Relaxed structures from a DFT study of Si substituting for Al at the Σ5 (310)[001] symmetric tilt grain boundary in L12 Al3Sc

They can include metastable forms and reference structures, such as a clean host or a free molecule. Learned potentials proposed many of the starting structures, and made any amorphous part.

A periodic cell (Al131Sc44Si), relaxed in r2SCAN with the first 24 atoms held:
176
Lattice="8.1732 0 0 4.0866 12.923 0 0 0 29.1493" pbc="T T T"
Al 3.065 8.679 0.652
Al 7.152 8.679 0.652
Al 3.065 2.18 0.864
Al 7.152 2.18 0.864
Al 1.022 0.281 1.239
Al 5.108 0.281 1.239
Al 5.108 6.674 1.205
Al 9.195 6.674 1.205
Al 3.065 4.714 1.862
Al 7.152 4.714 1.862
Sc 7.152 11.267 1.947
Sc 11.238 11.267 1.947
Al 3.065 8.885 27.265
Al 7.152 8.885 27.265
Al 3.065 2.257 27.366
Al 7.152 2.257 27.366
Sc 5.108 10.694 28.375
Sc 9.195 10.694 28.375
Al 7.152 12.734 28.604
Al 11.238 12.734 28.604
Sc 5.108 3.984 28.725
Sc 9.195 3.984 28.725
Al 3.065 6.12 28.768
Al 7.152 6.12 28.768
Al 5.108 9.312 2.434
Al 9.195 9.311 2.434
Al 1.022 2.919 2.505
Al 5.109 2.919 2.505
Sc 3.065 7.357 3.22
Sc 7.151 7.357 3.22
Al 3.066 0.92 3.256
Al 7.152 0.92 3.256
Al 5.108 5.429 3.856
Al 9.194 5.429 3.854
Al 5.107 11.907 3.853
Al 9.194 11.906 3.853
Sc 3.066 3.518 4.539
Sc 7.151 3.518 4.538
Al 7.15 9.947 4.492
Al 11.238 9.947 4.493
Al 1.021 1.564 5.153
Al 5.108 1.564 5.153
Al 5.107 8.013 5.154
Al 9.194 8.013 5.153
Al 3.063 6.081 5.82
Al 7.151 6.081 5.82
Sc 7.15 12.542 5.791
Sc 11.237 12.542 5.791
Al 5.107 10.592 6.44
Al 9.194 10.594 6.44
Al 5.107 4.15 6.473
Al 9.194 4.153 6.472
Al 3.064 2.202 7.109
Al 7.149 2.202 7.109
Sc 3.064 8.651 7.118
Sc 7.149 8.651 7.118
Al 1.02 0.262 7.734
Al 5.106 0.264 7.734
Al 5.106 6.718 7.756
Al 9.193 6.718 7.752
Sc 3.061 4.783 8.429
Sc 7.15 4.783 8.429
Al 7.151 11.238 8.373
Al 11.234 11.238 8.373
Al 1.019 2.84 9.059
Al 5.105 2.842 9.065
Al 5.106 9.282 9.056
Al 9.192 9.285 9.054
Sc 3.06 0.888 9.674
Sc 7.151 0.888 9.674
Al 3.062 7.345 9.769
Al 7.149 7.345 9.769
Al 5.106 11.888 10.298
Al 9.192 11.892 10.305
Al 9.191 5.434 10.363
Al 5.105 5.468 10.38
Sc 7.15 9.954 10.92
Sc 11.235 9.953 10.92
Al 3.053 3.427 10.992
Al 7.158 3.427 10.992
Al 1.019 1.526 11.632
Al 5.106 1.513 11.641
Al 5.106 8.04 11.781
Al 9.193 8.05 11.772
Al 7.15 12.484 12.322
Al 11.235 12.484 12.322
Sc 3.008 5.955 12.413
Sc 7.205 5.955 12.413
Al 5.106 4.026 12.674
Si 9.193 3.983 12.653
Al 5.106 10.674 12.793
Al 9.193 10.672 12.797
Sc 3.027 2.27 13.763
Sc 7.184 2.271 13.764
Al 1.019 0.205 14.022
Al 5.106 0.22 14.021
Al 5.108 6.806 14.184
Al 9.194 6.884 14.23
Sc 3.078 8.965 14.159
Sc 7.136 8.966 14.16
Al 9.198 4.271 15.122
Al 5.109 4.258 15.201
Al 5.106 10.767 15.443
Al 9.193 10.766 15.44
Al 3.067 6.263 15.771
Al 7.15 6.263 15.771
Al 7.152 12.665 15.806
Al 11.237 12.665 15.806
Al 5.109 8.222 16.429
Sc 1.022 1.677 16.506
Sc 5.109 1.677 16.509
Al 9.196 8.235 16.458
Al 3.06 3.626 16.973
Al 7.157 3.626 16.973
Al 7.148 10.018 17.078
Al 11.24 10.018 17.078
Sc 5.109 5.57 17.779
Sc 9.196 5.572 17.771
Al 5.109 12.018 17.828
Al 9.195 12.019 17.828
Al 3.066 1.03 18.415
Al 7.152 1.03 18.414
Al 3.066 7.5 18.426
Al 7.152 7.5 18.426
Al 1.023 2.988 19.048
Al 5.11 2.985 19.053
Sc 5.108 9.414 19.11
Sc 9.194 9.416 19.112
Al 3.064 4.917 19.713
Al 7.152 4.916 19.713
Al 7.15 11.369 19.722
Al 11.238 11.369 19.722
Sc 1.023 0.39 20.355
Sc 5.109 0.389 20.357
Al 5.109 6.846 20.383
Al 9.196 6.846 20.384
Al 3.066 2.334 21.002
Al 7.151 2.334 21.002
Al 3.066 8.778 21.042
Al 7.151 8.778 21.042
Sc 5.109 4.273 21.677
Sc 9.195 4.272 21.674
Al 5.108 10.725 21.681
Al 9.195 10.726 21.681
Al 3.064 6.207 22.312
Al 7.152 6.207 22.312
Al 7.152 12.661 22.303
Al 11.239 12.661 22.303
Al 1.022 1.684 22.939
Al 5.109 1.684 22.94
Sc 5.109 8.142 22.993
Sc 9.196 8.143 22.992
Al 3.066 3.633 23.614
Al 7.152 3.633 23.614
Al 7.152 10.081 23.64
Al 11.24 10.081 23.639
Sc 5.109 12.034 24.247
Sc 9.196 12.034 24.247
Al 5.108 5.567 24.313
Al 9.195 5.567 24.313
Al 3.066 1.027 24.875
Al 7.153 1.027 24.875
Al 3.067 7.461 24.936
Al 7.154 7.461 24.936
Sc 1.022 2.967 25.483
Sc 5.108 2.968 25.485
Al 5.108 9.487 25.589
Al 9.195 9.487 25.588
Al 7.151 11.403 26.225
Al 11.238 11.403 26.225
Al 3.065 4.862 26.339
Al 7.153 4.862 26.339
Al 1.022 0.446 26.895
Al 5.108 0.446 26.895
Sc 5.108 6.899 26.94
Sc 9.195 6.9 26.94

A periodic cell (Al131Sc44Si), relaxed in r2SCAN with the first 24 atoms held:
176
Lattice="8.1732 0 0 4.0866 12.923 0 0 0 29.1493" pbc="T T T"
Al 3.065 8.679 0.652
Al 7.152 8.679 0.652
Al 3.065 2.18 0.864
Al 7.152 2.18 0.864
Al 1.022 0.281 1.239
Al 5.108 0.281 1.239
Al 5.108 6.674 1.205
Al 9.195 6.674 1.205
Al 3.065 4.714 1.862
Al 7.152 4.714 1.862
Sc 7.152 11.267 1.947
Sc 11.238 11.267 1.947
Al 3.065 8.885 27.265
Al 7.152 8.885 27.265
Al 3.065 2.257 27.366
Al 7.152 2.257 27.366
Sc 5.108 10.694 28.375
Sc 9.195 10.694 28.375
Al 7.152 12.734 28.604
Al 11.238 12.734 28.604
Sc 5.108 3.984 28.725
Sc 9.195 3.984 28.725
Al 3.065 6.12 28.768
Al 7.152 6.12 28.768
Al 5.108 9.312 2.432
Al 9.194 9.312 2.434
Al 1.022 2.919 2.505
Al 5.108 2.92 2.505
Sc 3.065 7.358 3.219
Sc 7.151 7.358 3.219
Al 3.065 0.921 3.257
Al 7.152 0.922 3.257
Al 5.107 5.43 3.854
Al 9.194 5.43 3.854
Al 5.107 11.907 3.853
Al 9.194 11.91 3.853
Sc 3.065 3.519 4.54
Sc 7.152 3.519 4.539
Al 7.151 9.95 4.492
Al 11.237 9.949 4.492
Al 1.021 1.565 5.155
Al 5.108 1.565 5.156
Al 5.108 8.017 5.152
Al 9.194 8.015 5.151
Al 3.063 6.082 5.816
Al 7.15 6.082 5.817
Sc 7.149 12.543 5.792
Sc 11.238 12.544 5.792
Al 5.107 10.598 6.444
Al 9.194 10.596 6.44
Al 5.107 4.152 6.472
Al 9.194 4.152 6.472
Al 3.065 2.203 7.112
Al 7.148 2.203 7.112
Sc 3.065 8.656 7.112
Sc 7.147 8.656 7.112
Al 1.02 0.265 7.738
Al 5.106 0.268 7.734
Al 9.193 6.723 7.749
Al 5.106 6.723 7.75
Sc 3.063 4.786 8.424
Sc 7.147 4.786 8.424
Al 7.147 11.24 8.377
Al 11.237 11.241 8.377
Al 9.192 9.293 9.041
Al 1.018 2.843 9.068
Al 5.105 2.843 9.066
Al 5.105 9.296 9.066
Sc 3.064 0.884 9.679
Sc 7.147 0.884 9.68
Al 3.063 7.364 9.748
Al 7.148 7.364 9.747
Al 5.105 11.889 10.308
Al 9.192 11.901 10.305
Al 5.104 5.468 10.364
Al 9.191 5.464 10.362
Sc 7.187 9.967 10.943
Sc 11.197 9.967 10.943
Al 3.059 3.438 11.013
Al 7.151 3.438 11.013
Al 5.106 1.522 11.648
Al 1.019 1.517 11.651
Al 9.192 8.046 11.749
Al 5.105 8.085 11.77
Al 7.147 12.481 12.326
Al 11.237 12.481 12.325
Sc 3.067 6.026 12.366
Sc 7.145 6.026 12.366
Al 5.106 4.036 12.684
Al 9.192 4.037 12.688
Al 5.106 10.662 12.791
Si 9.193 10.653 12.786
Sc 3.066 2.222 13.792
Sc 7.144 2.222 13.791
Al 1.018 0.19 14.027
Al 5.105 0.177 14.003
Sc 3.023 8.984 14.131
Sc 7.189 8.984 14.131
Al 5.107 6.837 14.187
Al 9.194 6.81 14.185
Al 5.108 4.265 15.214
Al 9.196 4.252 15.222
Al 5.106 10.744 15.434
Al 9.193 10.759 15.39
Al 3.065 6.264 15.768
Al 7.151 6.264 15.768
Al 7.155 12.64 15.8
Al 11.233 12.64 15.8
Al 5.109 8.228 16.431
Al 9.195 8.236 16.421
Sc 1.021 1.659 16.509
Sc 5.107 1.662 16.505
Al 3.066 3.619 16.999
Al 7.15 3.619 16.998
Al 7.163 10.019 17.068
Al 11.223 10.019 17.068
Sc 5.108 5.578 17.781
Sc 9.195 5.577 17.78
Al 5.108 12.006 17.823
Al 9.195 12.002 17.823
Al 3.069 1.022 18.417
Al 7.149 1.022 18.417
Al 3.064 7.503 18.418
Al 7.153 7.503 18.419
Al 1.023 2.98 19.055
Al 5.109 2.98 19.054
Sc 5.107 9.412 19.104
Sc 9.194 9.412 19.111
Al 3.064 4.915 19.713
Al 7.151 4.915 19.713
Al 7.151 11.363 19.724
Al 11.237 11.363 19.724
Sc 1.022 0.383 20.355
Sc 5.109 0.384 20.358
Al 5.109 6.846 20.383
Al 9.195 6.845 20.382
Al 3.064 2.33 21.002
Al 7.151 2.33 21.002
Al 3.067 8.777 21.041
Al 7.15 8.776 21.041
Sc 5.108 4.271 21.676
Sc 9.195 4.271 21.675
Al 5.108 10.722 21.679
Al 9.195 10.723 21.682
Al 3.065 6.205 22.313
Al 7.151 6.205 22.313
Al 7.152 12.657 22.303
Al 11.239 12.657 22.303
Al 1.022 1.681 22.939
Al 5.109 1.682 22.939
Sc 5.109 8.14 22.993
Sc 9.196 8.14 22.991
Al 3.065 3.631 23.613
Al 7.152 3.632 23.613
Al 7.153 10.079 23.64
Al 11.239 10.079 23.64
Sc 5.109 12.032 24.247
Sc 9.195 12.033 24.247
Al 5.108 5.566 24.314
Al 9.195 5.566 24.313
Al 3.065 1.026 24.875
Al 7.152 1.026 24.875
Al 3.067 7.459 24.936
Al 7.153 7.46 24.936
Sc 1.022 2.966 25.483
Sc 5.108 2.966 25.483
Al 5.108 9.485 25.588
Al 9.195 9.485 25.588
Al 7.151 11.402 26.225
Al 11.238 11.402 26.225
Al 3.066 4.861 26.338
Al 7.152 4.861 26.338
Al 1.022 0.446 26.895
Al 5.108 0.446 26.895
Sc 5.108 6.899 26.94
Sc 9.195 6.899 26.94

A periodic cell (Al131Sc44Si), relaxed in r2SCAN with the first 24 atoms held:
176
Lattice="8.1732 0 0 4.0866 12.923 0 0 0 29.1493" pbc="T T T"
Al 3.065 8.679 0.652
Al 7.152 8.679 0.652
Al 3.065 2.18 0.864
Al 7.152 2.18 0.864
Al 1.022 0.281 1.239
Al 5.108 0.281 1.239
Al 5.108 6.674 1.205
Al 9.195 6.674 1.205
Al 3.065 4.714 1.862
Al 7.152 4.714 1.862
Sc 7.152 11.267 1.947
Sc 11.238 11.267 1.947
Al 3.065 8.885 27.265
Al 7.152 8.885 27.265
Al 3.065 2.257 27.366
Al 7.152 2.257 27.366
Sc 5.108 10.694 28.375
Sc 9.195 10.694 28.375
Al 7.152 12.734 28.604
Al 11.238 12.734 28.604
Sc 5.108 3.984 28.725
Sc 9.195 3.984 28.725
Al 3.065 6.12 28.768
Al 7.152 6.12 28.768
Al 5.108 9.314 2.434
Al 9.194 9.314 2.434
Al 1.022 2.922 2.506
Al 5.108 2.922 2.506
Sc 3.065 7.362 3.219
Sc 7.151 7.362 3.219
Al 3.065 0.924 3.258
Al 7.152 0.924 3.258
Al 5.107 5.435 3.853
Al 9.194 5.435 3.854
Al 5.107 11.913 3.853
Al 9.194 11.913 3.854
Sc 3.065 3.524 4.54
Sc 7.151 3.524 4.54
Al 7.151 9.955 4.493
Al 11.237 9.955 4.493
Al 1.021 1.572 5.156
Al 5.107 1.571 5.157
Al 5.107 8.023 5.151
Al 9.194 8.023 5.152
Al 3.064 6.091 5.817
Al 7.149 6.091 5.817
Sc 7.149 12.552 5.795
Sc 11.237 12.551 5.795
Al 5.107 10.606 6.442
Al 9.193 10.606 6.442
Al 5.107 4.161 6.473
Al 9.194 4.16 6.473
Al 3.063 2.213 7.114
Al 7.15 2.213 7.114
Sc 3.063 8.667 7.114
Sc 7.149 8.667 7.114
Al 1.019 0.279 7.739
Al 5.106 0.277 7.739
Al 5.106 6.732 7.749
Al 9.192 6.734 7.75
Sc 3.062 4.798 8.424
Sc 7.148 4.797 8.424
Al 7.151 11.255 8.38
Al 11.233 11.255 8.38
Al 1.018 2.858 9.066
Al 5.104 2.856 9.068
Al 5.105 9.305 9.054
Al 9.192 9.306 9.056
Sc 3.061 0.903 9.684
Sc 7.149 0.903 9.684
Al 3.063 7.371 9.75
Al 7.147 7.371 9.75
Al 5.105 11.911 10.309
Al 9.191 11.907 10.312
Al 5.104 5.476 10.367
Al 9.19 5.479 10.364
Sc 7.14 9.975 10.931
Sc 11.243 9.975 10.931
Al 3.061 3.45 11.013
Al 7.147 3.451 11.013
Al 1.018 1.533 11.646
Al 5.105 1.525 11.655
Al 5.106 8.068 11.769
Al 9.192 8.079 11.773
Al 7.138 12.497 12.334
Al 11.244 12.497 12.334
Sc 3.063 6.031 12.371
Sc 7.147 6.031 12.371
Al 5.105 4.033 12.688
Al 9.191 4.055 12.683
Al 5.105 10.707 12.812
Al 9.192 10.675 12.798
Sc 3.029 2.214 13.787
Sc 7.18 2.215 13.786
Si 1.016 0.224 13.996
Al 5.104 0.196 14.023
Al 5.107 6.813 14.199
Al 9.193 6.819 14.193
Sc 3.074 8.964 14.158
Sc 7.137 8.965 14.158
Al 5.109 4.245 15.221
Al 9.196 4.255 15.219
Al 9.192 10.741 15.445
Al 5.106 10.788 15.426
Al 3.063 6.249 15.778
Al 7.153 6.249 15.778
Al 7.151 12.631 15.785
Al 11.237 12.631 15.783
Al 5.109 8.218 16.439
Al 9.196 8.208 16.442
Sc 1.021 1.629 16.467
Sc 5.107 1.649 16.504
Al 3.058 3.599 16.992
Al 7.158 3.599 16.991
Al 7.145 10.002 17.076
Al 11.241 10.002 17.075
Sc 5.108 5.558 17.784
Sc 9.195 5.56 17.788
Al 5.108 11.997 17.821
Al 9.194 11.997 17.823
Al 3.062 1.008 18.406
Al 7.155 1.007 18.406
Al 3.066 7.487 18.424
Al 7.151 7.487 18.424
Al 1.022 2.962 19.042
Al 5.109 2.965 19.05
Sc 5.107 9.4 19.109
Sc 9.194 9.398 19.112
Al 3.064 4.901 19.714
Al 7.151 4.901 19.714
Al 7.152 11.353 19.719
Al 11.236 11.354 19.719
Sc 1.022 0.373 20.351
Sc 5.109 0.373 20.354
Al 5.109 6.833 20.385
Al 9.195 6.834 20.385
Al 3.064 2.317 20.998
Al 7.152 2.317 20.998
Al 3.065 8.766 21.043
Al 7.152 8.766 21.043
Sc 5.109 4.259 21.673
Sc 9.195 4.26 21.672
Al 5.109 10.714 21.679
Al 9.195 10.714 21.68
Al 3.065 6.196 22.314
Al 7.151 6.196 22.314
Al 7.153 12.651 22.301
Al 11.239 12.651 22.302
Al 1.022 1.674 22.937
Al 5.109 1.674 22.937
Sc 5.109 8.133 22.993
Sc 9.196 8.133 22.994
Al 3.065 3.624 23.612
Al 7.152 3.624 23.612
Al 7.153 10.073 23.639
Al 11.239 10.073 23.639
Sc 5.109 12.027 24.245
Sc 9.196 12.027 24.246
Al 5.108 5.56 24.313
Al 9.195 5.56 24.312
Al 3.066 1.021 24.874
Al 7.153 1.021 24.874
Al 3.067 7.455 24.937
Al 7.153 7.455 24.937
Sc 1.022 2.962 25.482
Sc 5.108 2.962 25.482
Al 5.108 9.482 25.588
Al 9.195 9.482 25.588
Al 7.151 11.4 26.224
Al 11.238 11.4 26.224
Al 3.066 4.858 26.338
Al 7.152 4.858 26.338
Al 1.022 0.444 26.893
Al 5.108 0.444 26.894
Sc 5.108 6.897 26.94
Sc 9.195 6.896 26.939

A periodic cell (Al131Sc44Si), relaxed in r2SCAN with the first 24 atoms held:
176
Lattice="8.1732 0 0 4.0866 12.923 0 0 0 29.1493" pbc="T T T"
Al 3.065 8.679 0.652
Al 7.152 8.679 0.652
Al 3.065 2.18 0.864
Al 7.152 2.18 0.864
Al 1.022 0.281 1.239
Al 5.108 0.281 1.239
Al 5.108 6.674 1.205
Al 9.195 6.674 1.205
Al 3.065 4.714 1.862
Al 7.152 4.714 1.862
Sc 7.152 11.267 1.947
Sc 11.238 11.267 1.947
Al 3.065 8.885 27.265
Al 7.152 8.885 27.265
Al 3.065 2.257 27.366
Al 7.152 2.257 27.366
Sc 5.108 10.694 28.375
Sc 9.195 10.694 28.375
Al 7.152 12.734 28.604
Al 11.238 12.734 28.604
Sc 5.108 3.984 28.725
Sc 9.195 3.984 28.725
Al 3.065 6.12 28.768
Al 7.152 6.12 28.768
Al 5.108 9.312 2.433
Al 9.195 9.312 2.433
Al 1.022 2.92 2.504
Al 5.108 2.92 2.505
Sc 3.065 7.358 3.219
Sc 7.151 7.358 3.218
Al 3.066 0.922 3.256
Al 7.152 0.922 3.256
Al 5.107 5.431 3.854
Al 9.194 5.431 3.854
Al 5.107 11.909 3.851
Al 9.194 11.908 3.852
Sc 3.065 3.52 4.539
Sc 7.151 3.52 4.539
Al 7.151 9.949 4.491
Al 11.236 9.949 4.491
Al 1.021 1.567 5.153
Al 5.108 1.566 5.153
Al 5.107 8.015 5.151
Al 9.194 8.015 5.15
Al 3.063 6.083 5.818
Al 7.15 6.083 5.818
Sc 7.15 12.545 5.789
Sc 11.237 12.545 5.789
Al 5.107 10.597 6.438
Al 9.194 10.596 6.436
Al 5.107 4.155 6.473
Al 9.194 4.155 6.472
Al 3.062 2.206 7.109
Al 7.152 2.206 7.109
Sc 3.064 8.653 7.115
Sc 7.149 8.653 7.115
Al 1.02 0.267 7.731
Al 5.106 0.267 7.731
Al 5.106 6.721 7.755
Al 9.193 6.721 7.752
Sc 3.063 4.787 8.424
Sc 7.147 4.787 8.425
Al 7.148 11.243 8.367
Al 11.237 11.243 8.367
Al 5.106 9.287 9.049
Al 9.192 9.297 9.041
Al 1.018 2.846 9.069
Al 5.105 2.848 9.069
Sc 3.066 0.889 9.669
Sc 7.145 0.889 9.669
Al 3.062 7.353 9.763
Al 7.148 7.354 9.763
Al 5.105 11.894 10.297
Al 9.192 11.898 10.301
Al 5.104 5.473 10.389
Al 9.191 5.455 10.368
Sc 7.147 9.962 10.911
Sc 11.237 9.961 10.911
Al 3.074 3.438 11.01
Al 7.135 3.438 11.01
Al 1.019 1.496 11.641
Al 5.106 1.523 11.649
Al 5.106 8.049 11.783
Al 9.192 8.075 11.753
Al 7.148 12.482 12.32
Al 11.236 12.482 12.32
Sc 3.004 6.017 12.428
Sc 7.207 6.016 12.427
Al 5.104 4.045 12.693
Al 9.192 3.969 12.653
Al 5.105 10.66 12.793
Al 9.192 10.671 12.79
Sc 3.064 2.24 13.797
Sc 7.146 2.24 13.797
Al 1.018 0.188 14.037
Al 5.105 0.197 14.033
Si 9.193 6.967 14.102
Al 5.107 6.802 14.2
Sc 3.027 8.924 14.152
Sc 7.185 8.925 14.152
Al 5.11 4.266 15.226
Al 9.196 4.346 15.171
Al 5.106 10.732 15.439
Al 9.193 10.753 15.44
Al 3.016 6.266 15.755
Al 7.201 6.266 15.754
Al 7.152 12.66 15.823
Al 11.238 12.661 15.823
Al 5.11 8.205 16.433
Al 9.196 8.185 16.416
Sc 1.023 1.68 16.513
Sc 5.108 1.688 16.514
Al 3.058 3.635 16.989
Al 7.16 3.634 16.989
Al 7.16 10.005 17.069
Al 11.228 10.006 17.069
Sc 5.109 5.572 17.791
Sc 9.195 5.559 17.808
Al 5.108 12.014 17.819
Al 9.196 12.012 17.821
Al 3.066 1.028 18.419
Al 7.153 1.028 18.419
Al 3.06 7.492 18.421
Al 7.158 7.492 18.421
Al 1.023 2.977 19.06
Al 5.109 2.981 19.061
Sc 5.108 9.405 19.093
Sc 9.195 9.411 19.11
Al 3.069 4.913 19.723
Al 7.148 4.913 19.723
Al 7.149 11.363 19.719
Al 11.24 11.363 19.719
Sc 1.023 0.385 20.358
Sc 5.11 0.38 20.358
Al 5.109 6.845 20.387
Al 9.196 6.846 20.389
Al 3.066 2.328 21.009
Al 7.151 2.328 21.009
Al 3.067 8.774 21.039
Al 7.15 8.774 21.039
Sc 5.109 4.269 21.681
Sc 9.195 4.271 21.678
Al 5.109 10.72 21.676
Al 9.195 10.721 21.68
Al 3.066 6.205 22.316
Al 7.151 6.206 22.316
Al 7.153 12.656 22.304
Al 11.239 12.656 22.303
Al 1.022 1.681 22.942
Al 5.109 1.68 22.943
Sc 5.109 8.141 22.996
Sc 9.196 8.141 22.993
Al 3.065 3.631 23.616
Al 7.152 3.63 23.616
Al 7.153 10.079 23.638
Al 11.24 10.079 23.639
Sc 5.109 12.031 24.246
Sc 9.196 12.03 24.246
Al 5.108 5.566 24.316
Al 9.195 5.566 24.315
Al 3.066 1.025 24.875
Al 7.152 1.025 24.875
Al 3.067 7.46 24.937
Al 7.154 7.46 24.937
Sc 1.022 2.966 25.485
Sc 5.108 2.966 25.485
Al 5.108 9.485 25.589
Al 9.195 9.485 25.589
Al 7.151 11.402 26.225
Al 11.238 11.402 26.224
Al 3.065 4.861 26.339
Al 7.152 4.861 26.34
Al 1.022 0.445 26.895
Al 5.108 0.445 26.895
Sc 5.108 6.899 26.941
Sc 9.195 6.899 26.941

A periodic cell (Al131Sc44Si), relaxed in r2SCAN with the first 24 atoms held:
176
Lattice="8.1732 0 0 4.0866 12.923 0 0 0 29.1493" pbc="T T T"
Al 3.065 8.679 0.652
Al 7.152 8.679 0.652
Al 3.065 2.18 0.864
Al 7.152 2.18 0.864
Al 1.022 0.281 1.239
Al 5.108 0.281 1.239
Al 5.108 6.674 1.205
Al 9.195 6.674 1.205
Al 3.065 4.714 1.862
Al 7.152 4.714 1.862
Sc 7.152 11.267 1.947
Sc 11.238 11.267 1.947
Al 3.065 8.885 27.265
Al 7.152 8.885 27.265
Al 3.065 2.257 27.366
Al 7.152 2.257 27.366
Sc 5.108 10.694 28.375
Sc 9.195 10.694 28.375
Al 7.152 12.734 28.604
Al 11.238 12.734 28.604
Sc 5.108 3.984 28.725
Sc 9.195 3.984 28.725
Al 3.065 6.12 28.768
Al 7.152 6.12 28.768
Al 5.108 9.314 2.429
Al 9.194 9.313 2.43
Al 1.022 2.92 2.504
Al 5.108 2.92 2.504
Sc 3.066 7.362 3.215
Sc 7.151 7.362 3.215
Al 3.065 0.924 3.256
Al 7.153 0.924 3.256
Al 5.107 5.431 3.847
Al 9.194 5.432 3.848
Al 5.107 11.916 3.85
Al 9.194 11.915 3.851
Sc 3.066 3.522 4.538
Sc 7.151 3.522 4.537
Al 7.151 9.957 4.487
Al 11.236 9.957 4.487
Al 5.107 8.021 5.144
Al 9.194 8.022 5.138
Al 1.021 1.569 5.155
Al 5.108 1.568 5.154
Al 3.061 6.086 5.805
Al 7.152 6.087 5.806
Sc 7.148 12.551 5.793
Sc 11.239 12.551 5.793
Al 5.107 10.607 6.44
Al 9.194 10.608 6.437
Al 5.107 4.157 6.469
Al 9.194 4.153 6.464
Al 3.062 2.208 7.114
Al 7.151 2.208 7.114
Sc 3.063 8.668 7.095
Sc 7.149 8.667 7.095
Al 1.02 0.271 7.744
Al 5.106 0.272 7.741
Al 5.106 6.731 7.74
Al 9.193 6.728 7.725
Sc 3.06 4.79 8.412
Sc 7.15 4.79 8.412
Al 7.148 11.249 8.378
Al 11.236 11.249 8.378
Al 5.106 9.308 9.042
Al 9.192 9.306 9.009
Al 1.018 2.852 9.07
Al 5.105 2.855 9.07
Sc 3.063 0.901 9.685
Sc 7.148 0.901 9.685
Al 3.079 7.363 9.689
Al 7.132 7.363 9.689
Al 9.191 5.47 10.329
Al 5.105 11.888 10.32
Al 9.192 11.899 10.312
Al 5.104 5.473 10.35
Sc 7.194 9.913 10.928
Sc 11.19 9.913 10.928
Al 3.065 3.466 11.02
Al 7.145 3.467 11.019
Al 1.019 1.541 11.655
Al 5.106 1.549 11.66
Al 5.106 8.079 11.752
Si 9.192 8.134 11.884
Sc 3.015 6.112 12.31
Sc 7.197 6.112 12.31
Al 7.149 12.474 12.322
Al 11.235 12.474 12.322
Al 5.105 4.104 12.698
Al 9.192 4.085 12.693
Al 5.105 10.652 12.786
Al 9.192 10.675 12.814
Sc 3.06 2.248 13.794
Sc 7.151 2.249 13.794
Al 1.018 0.192 14.024
Al 5.105 0.205 14.03
Al 5.107 6.788 14.161
Al 9.194 6.81 14.195
Sc 3.051 8.942 14.159
Sc 7.161 8.941 14.159
Al 5.109 4.236 15.242
Al 9.195 4.236 15.241
Al 5.106 10.742 15.437
Al 9.192 10.746 15.45
Al 3.063 6.252 15.775
Al 7.153 6.252 15.775
Al 7.151 12.643 15.811
Al 11.237 12.643 15.811
Al 5.108 8.205 16.424
Al 9.195 8.205 16.442
Sc 1.022 1.65 16.524
Sc 5.108 1.654 16.524
Al 3.064 3.607 17.008
Al 7.153 3.607 17.008
Al 7.148 10.002 17.081
Al 11.239 10.002 17.081
Sc 5.108 5.565 17.791
Sc 9.195 5.562 17.793
Al 5.108 11.998 17.833
Al 9.194 12.001 17.836
Al 3.065 1.013 18.428
Al 7.153 1.013 18.427
Al 3.065 7.49 18.426
Al 7.152 7.49 18.426
Al 1.023 2.97 19.067
Al 5.109 2.972 19.066
Sc 5.107 9.402 19.112
Sc 9.194 9.404 19.114
Al 3.065 4.907 19.723
Al 7.151 4.907 19.723
Al 7.15 11.355 19.73
Al 11.238 11.355 19.73
Sc 1.023 0.376 20.366
Sc 5.109 0.376 20.364
Al 5.109 6.838 20.389
Al 9.195 6.838 20.39
Al 3.065 2.323 21.012
Al 7.151 2.323 21.012
Al 3.065 8.769 21.045
Al 7.152 8.77 21.046
Sc 5.109 4.265 21.682
Sc 9.195 4.265 21.683
Al 5.109 10.715 21.685
Al 9.195 10.716 21.685
Al 3.065 6.2 22.319
Al 7.152 6.2 22.319
Al 7.152 12.652 22.309
Al 11.239 12.652 22.308
Al 1.022 1.676 22.945
Al 5.109 1.677 22.945
Sc 5.109 8.135 22.997
Sc 9.196 8.136 22.997
Al 3.066 3.627 23.618
Al 7.152 3.627 23.618
Al 7.153 10.074 23.643
Al 11.239 10.074 23.643
Sc 5.109 12.028 24.25
Sc 9.196 12.028 24.25
Al 5.108 5.562 24.317
Al 9.195 5.562 24.317
Al 3.066 1.022 24.878
Al 7.152 1.022 24.878
Al 3.066 7.456 24.939
Al 7.154 7.456 24.939
Sc 1.022 2.963 25.485
Sc 5.108 2.964 25.486
Al 5.108 9.483 25.59
Al 9.195 9.483 25.59
Al 7.151 11.401 26.227
Al 11.238 11.401 26.226
Al 3.065 4.859 26.34
Al 7.152 4.859 26.341
Al 1.022 0.444 26.896
Al 5.108 0.444 26.896
Sc 5.108 6.897 26.941
Sc 9.195 6.897 26.942
